Relaxed surfaces of NiCo2Si6 (Immm)

Miller indices refer to the conventional cell with roughly a = 3.8 Å, b = 11.3 Å, c = 5.3 Å. A slab's termination, or an adsorbate's site, needn't be the most stable one. Unless it was free, the lattice is the bulk crystal's, which may come from another functional.

A (101) slab (6 Co, 3 Ni and 18 Si atoms), relaxed in RPBE:
27
Lattice="6.6233 0 0 -3.3163 5.7332 0 0 0 21.8217" pbc="T T F"
Si 3.338 1.886 7.061
Si -0.039 3.834 7.061
Si 3.283 5.692 7.063
Ni 1.094 1.897 7.736
Co 4.399 3.803 7.759
Co 1.089 5.712 7.759
Si 5.494 1.892 8.569
Si 2.202 3.817 8.556
Si -1.113 5.703 8.569
Si 4.388 0.006 10.076
Si 1.084 1.88 10.098
Si -2.192 3.801 10.076
Co 5.515 1.892 10.911
Ni 2.196 3.807 10.911
Co -1.124 5.722 10.911
Si 0 0.001 11.723
Si 3.32 1.875 11.746
Si -0.04 3.813 11.746
Si 5.504 1.911 13.252
Si 2.19 3.797 13.266
Si -1.102 5.721 13.252
Co 3.303 1.902 14.063
Co -0.007 3.811 14.063
Ni 3.297 5.717 14.086
Si 1.108 1.922 14.759
Si 4.431 3.78 14.761
Si 1.053 5.728 14.761

A (101) slab with H added as an adsorbate (6 Co, 1 H, 3 Ni and 18 Si atoms), relaxed in RPBE with the first 15 atoms held:
28
Lattice="3.307 5.7332 0 -6.6233 0 0 0 0 21.8217" pbc="T T F"
Si -3.285 1.886 5.811
Si -0.039 3.834 5.811
Si 3.283 5.692 5.813
Ni 1.094 1.897 6.486
Co -2.224 3.803 6.509
Co 1.089 5.712 6.509
Si -1.129 1.892 7.319
Si 2.202 3.817 7.306
Si -1.113 5.703 7.319
Si -2.236 0.006 8.826
Si 1.084 1.88 8.848
Si -2.192 3.801 8.826
Co -1.108 1.892 9.661
Ni 2.196 3.807 9.661
Co -1.124 5.722 9.661
Si 0 0.001 10.438
Si -3.303 1.875 10.462
Si -0.04 3.812 10.471
Si -1.112 1.912 11.986
Si 2.153 3.796 12
Si -1.098 5.716 11.985
Co -3.315 1.903 12.8
Ni -3.316 5.712 12.831
Co -0.01 3.809 12.892
Si -2.219 0.021 13.449
Si -5.489 1.888 13.449
Si -2.244 3.783 13.458
H -0.756 3.811 14.321

A (101) slab with H added as an adsorbate (6 Co, 1 H, 3 Ni and 18 Si atoms), relaxed in RPBE with the first 15 atoms held:
28
Lattice="3.307 5.7332 0 -6.6233 0 0 0 0 21.8217" pbc="T T F"
Si -3.285 1.886 5.811
Si -0.039 3.834 5.811
Si 3.283 5.692 5.813
Ni 1.094 1.897 6.486
Co -2.224 3.803 6.509
Co 1.089 5.712 6.509
Si -1.129 1.892 7.319
Si 2.202 3.817 7.306
Si -1.113 5.703 7.319
Si -2.236 0.006 8.826
Si 1.084 1.88 8.848
Si -2.192 3.801 8.826
Co -1.108 1.892 9.661
Ni 2.196 3.807 9.661
Co -1.124 5.722 9.661
Si 0.001 0.002 10.443
Si -3.304 1.873 10.46
Si -0.04 3.811 10.46
Si -1.118 1.894 11.982
Si 2.207 3.826 12.005
Si -1.117 5.714 11.982
Co -3.334 1.892 12.796
Co -0.009 3.795 12.796
Ni 3.293 5.709 12.922
Si -2.183 3.732 13.438
Si 1.007 5.712 13.439
Si 1.128 1.955 13.474
H 0.403 0.698 14.334

A (031) slab (6 Co, 3 Ni and 18 Si atoms), relaxed in RPBE:
27
Lattice="3.8136 0 0 1.9068 9.9376 0 0 0 21.8566" pbc="T T F"
Si 1.908 3.269 7.033
Si 3.815 6.677 7.062
Si 1.908 9.92 7.109
Ni 3.815 4.427 7.72
Co 1.908 1.111 7.784
Co 1.908 7.713 7.785
Si 3.814 2.209 8.588
Si 1.906 5.518 8.586
Si 3.813 8.844 8.564
Si 1.908 1.127 10.09
Si 3.814 4.411 10.113
Si 1.907 7.703 10.089
Co 3.814 2.212 10.93
Co 1.906 5.518 10.926
Ni 3.814 8.834 10.928
Si 1.907 3.319 11.744
Si 3.813 0.027 11.768
Si 3.813 6.603 11.767
Si 3.814 2.211 13.27
Si 1.907 5.521 13.269
Si 3.814 8.823 13.293
Co 3.813 0.017 14.072
Ni 1.906 3.303 14.137
Co 3.812 6.619 14.072
Si 1.905 7.748 14.748
Si 1.906 1.053 14.794
Si 3.813 4.461 14.824

A (031) slab with H added as an adsorbate (12 Co, 1 H, 6 Ni and 36 Si atoms), relaxed in RPBE with the first 30 atoms held:
55
Lattice="7.6273 0 0 1.9068 9.9376 0 0 0 21.8566" pbc="T T F"
Si 1.908 3.269 5.783
Si 5.722 3.269 5.783
Si 3.815 6.677 5.812
Si 7.628 6.677 5.812
Si 1.908 9.92 5.859
Si 5.722 9.92 5.859
Co 1.908 1.111 6.534
Co 5.722 1.111 6.534
Ni 3.815 4.427 6.47
Ni 7.629 4.427 6.47
Co 1.908 7.713 6.535
Co 5.721 7.713 6.535
Si 3.814 2.209 7.338
Si 7.627 2.209 7.338
Si 1.906 5.518 7.336
Si 5.72 5.518 7.336
Si 3.813 8.844 7.314
Si 7.627 8.844 7.314
Si 1.908 1.127 8.84
Si 5.721 1.127 8.84
Si 1.907 7.703 8.839
Si 5.721 7.703 8.839
Si 3.814 4.411 8.863
Si 7.627 4.411 8.863
Co 3.814 2.212 9.68
Co 7.628 2.212 9.68
Co 1.906 5.518 9.676
Co 5.72 5.518 9.676
Ni 3.814 8.834 9.678
Ni 7.627 8.834 9.678
Si 3.81 0.029 10.504
Si 7.628 0.029 10.502
Si 1.907 3.317 10.477
Si 5.719 3.319 10.476
Si 3.814 6.603 10.516
Si 7.625 6.601 10.5
Si 3.819 2.202 12.009
Si 7.632 2.203 12.014
Si 1.913 5.529 12.008
Si 5.713 5.533 12.02
Si 3.811 8.825 12.032
Si 7.611 8.844 12.011
Co 3.803 0.011 12.82
Co 7.626 0.002 12.814
Co 7.639 6.622 12.816
Ni 1.909 3.31 12.883
Ni 5.729 3.298 12.878
Co 3.817 6.618 12.906
Si 5.718 1.044 13.534
Si 1.897 1.055 13.523
Si 3.827 4.407 13.535
Si 7.625 4.456 13.541
Si 5.76 7.75 13.465
Si 1.864 7.763 13.475
H 3.165 7.015 14.328

A (031) slab with H added as an adsorbate (12 Co, 1 H, 6 Ni and 36 Si atoms), relaxed in RPBE with the first 30 atoms held:
55
Lattice="7.6273 0 0 1.9068 9.9376 0 0 0 21.8566" pbc="T T F"
Si 1.908 3.269 5.783
Si 5.722 3.269 5.783
Si 3.815 6.677 5.812
Si 7.628 6.677 5.812
Si 1.908 9.92 5.859
Si 5.722 9.92 5.859
Co 1.908 1.111 6.534
Co 5.722 1.111 6.534
Ni 3.815 4.427 6.47
Ni 7.629 4.427 6.47
Co 1.908 7.713 6.535
Co 5.721 7.713 6.535
Si 3.814 2.209 7.338
Si 7.627 2.209 7.338
Si 1.906 5.518 7.336
Si 5.72 5.518 7.336
Si 3.813 8.844 7.314
Si 7.627 8.844 7.314
Si 1.908 1.127 8.84
Si 5.721 1.127 8.84
Si 1.907 7.703 8.839
Si 5.721 7.703 8.839
Si 3.814 4.411 8.863
Si 7.627 4.411 8.863
Co 3.814 2.212 9.68
Co 7.628 2.212 9.68
Co 1.906 5.518 9.676
Co 5.72 5.518 9.676
Ni 3.814 8.834 9.678
Ni 7.627 8.834 9.678
Si 3.815 0.028 10.505
Si 7.625 0.028 10.504
Si 1.906 3.321 10.48
Si 5.72 3.319 10.475
Si 3.81 6.601 10.499
Si 7.628 6.603 10.5
Si 3.808 2.211 12.011
Si 7.635 2.212 12.009
Si 1.906 5.523 12.024
Si 5.722 5.546 11.999
Si 3.816 8.807 12.014
Si 7.627 8.832 12.031
Co 0.012 0.027 12.815
Co 3.801 0.027 12.817
Co 3.812 6.629 12.816
Co 7.627 6.634 12.816
Ni 5.721 3.297 12.882
Ni 1.906 3.319 12.959
Si 1.905 1.009 13.549
Si 5.717 1.033 13.502
Si 3.858 4.494 13.535
Si 7.577 4.498 13.533
Si 5.719 7.749 13.488
Si 1.902 7.756 13.479
H 1.902 2.484 14.373
